Relaxed structures: P-43m Cu3TaS4(110) on Pnma CsPbBr3(010)

3 cells of Cu3TaS4(110) on 2 of CsPbBr3(010), with [1-10] along [001]; the film is strained by +3.1% and +3.0% in the plane and −1.9% along its normal. The learned potential PET-MAD placed the film on the substrate, for up to three pairs of terminations. DFT then relaxed up to 6 Å on each side of the interface, with the rest of the substrate held and the rest of the film rigid, and the same atoms of each slab alone.

The interface (48 Br, 16 Cs, 45 Cu, 16 Pb, 60 S and 15 Ta atoms), relaxed in r2SCAN+rVV10:
200
Lattice="7.9385 0 0 0 16.858 0 0 0 56" pbc="T T F"
Br 0.334 0.029 7.206
Br 3.622 4.257 7.211
Br 0.334 8.458 7.206
Br 3.622 12.686 7.211
Cs 7.91 3.66 7.493
Cs 4.011 7.874 7.493
Cs 7.91 12.089 7.493
Cs 4.011 16.303 7.493
Br 5.485 1.664 9.812
Br 6.424 5.88 9.815
Br 5.485 10.093 9.812
Br 6.424 14.309 9.815
Pb 3.96 4.213 10.133
Pb 0.011 8.424 10.13
Pb 3.96 12.642 10.133
Pb 0.011 16.853 10.13
Br 1.503 2.573 10.603
Br 2.468 6.785 10.602
Br 1.503 11.002 10.603
Br 2.468 15.214 10.602
Cs 3.791 0.582 13.165
Br 4.482 4.184 13.165
Cs 0.179 4.796 13.165
Br 7.426 8.398 13.165
Cs 3.791 9.011 13.165
Br 4.482 12.613 13.165
Cs 0.179 13.225 13.165
Br 7.426 16.827 13.165
Br 1.507 2.561 15.696
Br 2.463 6.776 15.696
Br 1.507 10.99 15.696
Br 2.463 15.204 15.696
Pb 0 0 16.104
Pb 3.969 4.215 16.104
Pb 0 8.429 16.104
Pb 3.969 12.643 16.104
Br 5.476 1.653 16.512
Br 6.432 5.868 16.512
Br 5.476 10.083 16.512
Br 6.432 14.297 16.512
Br 0.513 0.031 19.043
Cs 7.76 3.633 19.043
Br 3.457 4.245 19.043
Cs 4.148 7.847 19.043
Br 0.513 8.46 19.043
Cs 7.76 12.062 19.043
Br 3.457 12.674 19.043
Cs 4.148 16.276 19.043
Br 5.476 1.653 21.574
Br 6.432 5.868 21.574
Br 5.476 10.083 21.574
Br 6.432 14.297 21.574
Pb 0 0 21.982
Pb 3.969 4.215 21.982
Pb 0 8.429 21.982
Pb 3.969 12.643 21.982
Br 1.507 2.561 22.391
Br 2.463 6.776 22.391
Br 1.507 10.99 22.391
Br 2.463 15.204 22.391
Cs 3.862 0.724 24.708
Cs 7.913 13.173 24.726
Br 4.617 4.342 24.874
Cs 0.256 4.84 24.88
Cs 3.91 8.864 24.916
Br 4.502 12.442 25.032
Br 7.314 16.785 24.962
Br 7.451 8.346 25.062
Br 2.308 15.077 26.514
Br 1.629 10.905 26.858
Br 1.544 2.311 27.045
Br 2.37 6.699 27.328
Pb 3.929 3.988 27.756
Pb 3.896 12.964 27.811
Pb 0.225 16.624 27.877
Pb 0.324 8.685 28.01
Br 6.487 14.18 28.128
Br 5.265 1.207 28.225
Br 5.59 10.374 28.455
Br 6.09 5.684 28.929
Cu 3.915 0.331 29.93
S 2.301 15.597 29.947
S 2.313 4.297 30.125
S 2.154 9.726 30.11
Cu 4.07 10.936 30.148
Cu 4.172 5.674 30.267
S 3.95 12.57 31.725
Ta 2.059 0.108 31.816
S 0.231 1.47 31.837
Ta 1.988 11.304 31.792
S 0.217 12.735 31.805
Cu 2.091 14.127 31.837
S 3.938 1.467 31.91
Ta 2.035 5.744 31.888
S 0.194 7.1 31.879
Cu 2.088 2.908 31.999
S 3.92 7.097 31.998
Cu 2.025 8.516 32.079
Cu 0.059 0.115 33.719
Cu 0.022 5.734 33.736
Cu 3.999 11.336 33.721
Cu 0.042 11.425 33.715
S 2.038 15.607 33.684
Cu 3.994 0.062 33.765
S 1.991 4.412 33.785
S 5.987 4.393 33.771
Cu 3.972 5.666 33.812
S 6.003 10.036 33.758
S 2.003 10.098 33.773
S 6.006 15.639 33.766
Ta 6.001 0.14 35.629
S 4.126 1.493 35.633
S 7.876 1.479 35.631
Cu 5.997 2.946 35.634
Ta 6.001 5.759 35.629
S 4.126 7.112 35.633
S 7.876 7.098 35.631
Cu 5.997 8.566 35.634
Ta 6.001 11.379 35.629
S 4.126 12.732 35.633
S 7.876 12.717 35.631
Cu 5.997 14.185 35.634
Cu 0.051 0.106 37.521
Cu 4.025 0.103 37.52
S 2.042 4.41 37.541
S 6.011 4.412 37.502
Cu 0.051 5.726 37.521
Cu 4.025 5.722 37.52
S 2.042 10.029 37.541
S 6.011 10.031 37.502
Cu 0.051 11.345 37.521
Cu 4.025 11.342 37.52
S 2.042 15.649 37.541
S 6.011 15.65 37.502
Ta 2.032 0.14 39.409
S 0.157 1.493 39.413
S 3.907 1.479 39.411
Cu 2.028 2.946 39.414
Ta 2.032 5.759 39.409
S 0.157 7.112 39.413
S 3.907 7.098 39.411
Cu 2.028 8.566 39.414
Ta 2.032 11.379 39.409
S 0.157 12.732 39.413
S 3.907 12.717 39.411
Cu 2.028 14.185 39.414
Cu 0.055 0.103 41.3
Cu 4.021 0.106 41.301
S 2.042 4.412 41.281
S 6.012 4.41 41.32
Cu 0.055 5.722 41.3
Cu 4.021 5.726 41.301
S 2.042 10.031 41.281
S 6.012 10.029 41.32
Cu 0.055 11.342 41.3
Cu 4.021 11.345 41.301
S 6.012 15.649 41.32
S 2.042 15.65 41.281
Ta 6.001 0.14 43.188
S 4.126 1.493 43.192
S 7.876 1.479 43.19
Cu 5.997 2.946 43.193
Ta 6.001 5.759 43.188
S 4.126 7.112 43.192
S 7.876 7.098 43.19
Cu 5.997 8.566 43.193
Ta 6.001 11.379 43.188
S 4.126 12.732 43.192
S 7.876 12.717 43.19
Cu 5.997 14.185 43.193
Cu 3.963 0.041 45.027
Cu 3.963 5.661 45.027
Cu 3.963 11.28 45.027
Cu 0.032 0.162 45.103
S 1.983 4.425 45.11
S 5.994 4.407 45.054
Cu 0.032 5.781 45.103
S 1.983 10.045 45.11
S 5.994 10.027 45.054
Cu 0.032 11.401 45.103
S 5.994 15.646 45.054
S 1.983 15.664 45.11
S 3.967 1.467 46.859
Cu 2.102 2.924 46.908
S 3.967 7.086 46.859
Cu 2.102 8.544 46.908
S 3.967 12.706 46.859
Cu 2.102 14.163 46.908
Ta 2.034 0.116 47.012
S 0.233 1.512 46.979
Ta 2.034 5.736 47.012
S 0.233 7.131 46.979
Ta 2.034 11.355 47.012
S 0.233 12.751 46.979
Cu 4.176 5.482 48.375
Cu 4.176 11.102 48.375
Cu 4.176 16.721 48.375
S 2.39 4.271 48.799
S 2.39 9.89 48.799
S 2.39 15.51 48.799

The strained slab of P-43m Cu3TaS4(110) alone (45 Cu, 60 S and 15 Ta atoms), relaxed in r2SCAN+rVV10:
120
Lattice="7.9385 0 0 0 16.858 0 0 0 32" pbc="T T F"
S 2.343 4.293 6.603
S 2.35 9.912 6.604
S 2.341 15.531 6.603
Cu 4.132 5.534 6.966
Cu 4.137 11.155 6.972
Cu 4.13 16.773 6.965
Ta 2.034 0.12 8.409
S 0.227 1.514 8.415
Ta 2.035 5.739 8.409
S 0.229 7.133 8.415
Ta 2.036 11.359 8.409
S 0.228 12.75 8.414
S 3.97 1.471 8.535
Cu 2.099 2.93 8.498
S 3.972 7.09 8.536
Cu 2.103 8.55 8.498
S 3.97 12.713 8.539
Cu 2.098 14.169 8.499
Cu 0.045 0.169 10.302
S 1.994 4.427 10.316
Cu 0.046 5.789 10.302
S 1.994 10.046 10.316
Cu 0.045 11.407 10.301
S 1.993 15.666 10.316
Cu 3.967 0.068 10.377
S 5.997 4.416 10.357
Cu 3.967 5.687 10.378
S 5.997 10.035 10.357
Cu 3.966 11.307 10.379
S 5.997 15.655 10.357
Ta 6.003 0.151 12.221
S 4.128 1.504 12.225
S 7.878 1.49 12.223
Cu 5.999 2.957 12.226
Ta 6.003 5.77 12.221
S 4.128 7.123 12.225
S 7.878 7.109 12.223
Cu 5.999 8.576 12.226
Ta 6.003 11.389 12.221
S 4.128 12.742 12.225
S 7.878 12.728 12.223
Cu 5.999 14.196 12.226
Cu 0.053 0.117 14.113
Cu 4.027 0.114 14.112
S 2.044 4.421 14.132
S 6.013 4.423 14.093
Cu 0.053 5.736 14.113
Cu 4.027 5.733 14.112
S 2.044 10.04 14.132
S 6.013 10.042 14.093
Cu 0.053 11.356 14.113
Cu 4.027 11.352 14.112
S 2.044 15.659 14.132
S 6.013 15.661 14.093
Ta 2.034 0.151 16
S 0.159 1.504 16.004
S 3.909 1.49 16.002
Cu 2.03 2.957 16.006
Ta 2.034 5.77 16
S 0.159 7.123 16.004
S 3.909 7.109 16.002
Cu 2.03 8.576 16.006
Ta 2.034 11.389 16
S 0.159 12.742 16.004
S 3.909 12.728 16.002
Cu 2.03 14.196 16.006
Cu 0.057 0.114 17.892
Cu 4.023 0.117 17.892
S 2.044 4.423 17.873
S 6.014 4.421 17.912
Cu 0.057 5.733 17.892
Cu 4.023 5.736 17.892
S 2.044 10.042 17.873
S 6.014 10.04 17.912
Cu 0.057 11.352 17.892
Cu 4.023 11.356 17.892
S 2.044 15.661 17.873
S 6.014 15.659 17.912
Ta 6.003 0.151 19.78
S 4.128 1.504 19.784
S 7.878 1.49 19.782
Cu 5.999 2.957 19.785
Ta 6.003 5.77 19.78
S 4.128 7.123 19.784
S 7.878 7.109 19.782
Cu 5.999 8.576 19.785
Ta 6.003 11.389 19.78
S 4.128 12.742 19.784
S 7.878 12.728 19.782
Cu 5.999 14.196 19.785
Cu 3.965 0.052 21.618
S 5.995 4.418 21.645
Cu 3.965 5.671 21.618
S 5.995 10.037 21.645
Cu 3.965 11.291 21.618
S 5.995 15.657 21.645
Cu 0.034 0.173 21.694
S 1.985 4.436 21.702
Cu 0.034 5.792 21.694
S 1.985 10.055 21.702
Cu 0.034 11.411 21.694
S 1.985 15.675 21.702
S 3.969 1.478 23.451
Cu 2.104 2.935 23.5
S 3.969 7.097 23.451
Cu 2.104 8.554 23.5
S 3.969 12.716 23.451
Cu 2.104 14.174 23.5
Ta 2.036 0.127 23.604
S 0.235 1.523 23.57
Ta 2.036 5.746 23.604
S 0.235 7.142 23.57
Ta 2.036 11.366 23.604
S 0.235 12.761 23.57
Cu 4.178 5.493 24.966
Cu 4.178 11.112 24.966
Cu 4.178 16.732 24.966
S 2.392 4.282 25.391
S 2.392 9.901 25.391
S 2.392 15.52 25.391

The interface (48 Br, 16 Cs, 45 Cu, 16 Pb, 60 S and 15 Ta atoms), relaxed in r2SCAN+rVV10:
200
Lattice="7.9385 0 0 0 16.858 0 0 0 56" pbc="T T F"
Br 1.505 2.503 7.258
Br 2.477 6.724 7.258
Br 1.505 10.932 7.258
Br 2.477 15.153 7.258
Pb 3.928 4.142 7.481
Pb 0.044 8.354 7.481
Pb 3.928 12.571 7.481
Pb 0.044 16.783 7.481
Br 5.606 1.722 8.04
Br 6.309 5.936 8.046
Br 5.606 10.151 8.04
Br 6.309 14.365 8.046
Br 0.515 0.004 10.307
Br 3.457 4.221 10.311
Br 0.515 8.433 10.307
Br 3.457 12.65 10.311
Cs 7.768 3.653 10.357
Cs 4.153 7.87 10.356
Cs 7.768 12.082 10.357
Cs 4.153 16.299 10.356
Br 5.476 1.653 12.903
Br 6.432 5.868 12.903
Br 5.476 10.083 12.903
Br 6.432 14.297 12.903
Pb 0 0 13.312
Pb 3.969 4.215 13.312
Pb 0 8.429 13.312
Pb 3.969 12.643 13.312
Br 1.507 2.561 13.72
Br 2.463 6.776 13.72
Br 1.507 10.99 13.72
Br 2.463 15.204 13.72
Cs 3.791 0.582 16.251
Br 4.482 4.184 16.251
Cs 0.179 4.796 16.251
Br 7.426 8.398 16.251
Cs 3.791 9.011 16.251
Br 4.482 12.613 16.251
Cs 0.179 13.225 16.251
Br 7.426 16.827 16.251
Br 1.507 2.561 18.782
Br 2.463 6.776 18.782
Br 1.507 10.99 18.782
Br 2.463 15.204 18.782
Pb 0 0 19.19
Pb 3.969 4.215 19.19
Pb 0 8.429 19.19
Pb 3.969 12.643 19.19
Br 5.476 1.653 19.598
Br 6.432 5.868 19.598
Br 5.476 10.083 19.598
Br 6.432 14.297 19.598
Br 0.513 0.031 22.129
Cs 7.76 3.633 22.129
Br 3.457 4.245 22.129
Cs 4.148 7.847 22.129
Br 0.513 8.46 22.129
Cs 7.76 12.062 22.129
Br 3.457 12.674 22.129
Cs 4.148 16.276 22.129
Br 5.556 1.757 24.345
Br 6.411 5.947 24.468
Br 6.252 14.49 24.492
Br 5.509 10.054 24.582
Pb 4.008 12.605 24.966
Pb 0.035 0.147 25.112
Pb 4.054 4.211 25.067
Pb 7.911 8.341 25.131
Br 2.248 14.983 25.129
Br 1.6 2.619 25.367
Br 2.427 6.747 25.581
Br 1.412 11.059 25.561
Cs 4.459 16.664 27.182
Br 5.42 12.901 27.74
Br 5.171 3.445 27.812
Cs 3.679 9.329 27.756
Br 7.788 0.291 27.996
Cs 0.739 13.783 28.199
Br 6.814 7.625 28.43
Cs 0.639 4.259 28.515
Cu 4.504 2.451 29.795
Cu 4.602 13.221 29.878
S 2.942 0.795 29.969
S 3.288 6.271 29.961
Cu 5.165 7.546 30.131
S 2.815 11.828 30.063
S 4.811 14.594 31.657
Ta 2.927 2.114 31.843
S 4.852 3.431 31.823
Ta 2.998 7.698 31.754
S 1.138 9.03 31.781
S 4.883 9.069 31.811
Ta 2.866 13.309 31.818
S 1.087 14.739 31.843
Cu 2.971 16.14 31.808
S 1.137 3.534 31.938
Cu 3.05 4.907 31.901
Cu 2.926 10.492 31.972
S 2.967 0.731 33.693
S 6.929 0.761 33.725
Cu 4.933 2.044 33.706
Cu 0.987 2.071 33.74
S 2.983 6.418 33.684
S 6.933 6.392 33.721
Cu 0.996 7.722 33.683
Cu 4.936 7.711 33.701
S 2.94 12.033 33.741
S 6.914 12.013 33.716
Cu 4.929 13.324 33.664
Cu 0.95 13.355 33.716
Ta 6.916 2.125 35.587
S 0.853 3.464 35.589
S 5.041 3.478 35.591
Cu 6.912 4.932 35.592
Ta 6.916 7.745 35.587
S 0.853 9.084 35.589
S 5.041 9.098 35.591
Cu 6.912 10.551 35.592
Ta 6.916 13.364 35.587
S 0.853 14.703 35.589
S 5.041 14.717 35.591
Cu 6.912 16.17 35.592
S 2.958 0.776 37.498
S 6.926 0.778 37.459
Cu 0.966 2.092 37.479
Cu 4.94 2.088 37.478
S 2.958 6.395 37.498
S 6.926 6.397 37.459
Cu 0.966 7.711 37.479
Cu 4.94 7.708 37.478
S 2.958 12.014 37.498
S 6.926 12.017 37.459
Cu 0.966 13.33 37.479
Cu 4.94 13.327 37.478
Ta 2.947 2.125 39.366
S 1.072 3.478 39.37
S 4.822 3.464 39.368
Cu 2.943 4.932 39.371
Ta 2.947 7.745 39.366
S 1.072 9.098 39.37
S 4.822 9.084 39.368
Cu 2.943 10.551 39.371
Ta 2.947 13.364 39.366
S 1.072 14.717 39.37
S 4.822 14.703 39.368
Cu 2.943 16.17 39.371
S 2.957 0.778 41.239
S 2.957 6.397 41.239
S 2.957 12.017 41.239
S 6.927 0.776 41.278
Cu 0.97 2.088 41.257
Cu 4.936 2.092 41.258
S 6.927 6.395 41.278
Cu 0.97 7.708 41.257
Cu 4.936 7.711 41.258
S 6.927 12.014 41.278
Cu 0.97 13.327 41.257
Cu 4.936 13.33 41.258
Ta 6.916 2.125 43.146
S 0.853 3.464 43.148
S 5.041 3.478 43.15
Ta 6.916 7.745 43.146
S 0.853 9.084 43.148
S 5.041 9.098 43.15
Ta 6.916 13.364 43.146
S 0.853 14.703 43.148
S 5.041 14.717 43.15
Cu 6.912 4.932 43.151
Cu 6.912 10.551 43.151
Cu 6.912 16.17 43.151
S 6.909 0.773 45.011
Cu 4.878 2.026 44.984
S 6.909 6.393 45.011
Cu 4.878 7.646 44.984
S 6.909 12.012 45.011
Cu 4.878 13.265 44.984
S 2.898 0.791 45.067
Cu 0.947 2.147 45.06
S 2.898 6.411 45.067
Cu 0.947 7.767 45.06
S 2.898 12.03 45.067
Cu 0.947 13.386 45.06
S 4.882 3.452 46.817
S 4.882 9.072 46.817
S 4.882 14.691 46.817
S 1.148 3.498 46.936
Cu 3.017 4.91 46.866
S 1.148 9.117 46.936
Cu 3.017 10.529 46.866
S 1.148 14.736 46.936
Cu 3.017 16.148 46.866
Ta 2.949 2.101 46.97
Ta 2.949 7.721 46.97
Ta 2.949 13.34 46.97
Cu 5.091 1.848 48.332
Cu 5.091 7.468 48.332
Cu 5.091 13.087 48.332
S 3.305 0.637 48.756
S 3.305 6.256 48.756
S 3.305 11.876 48.756
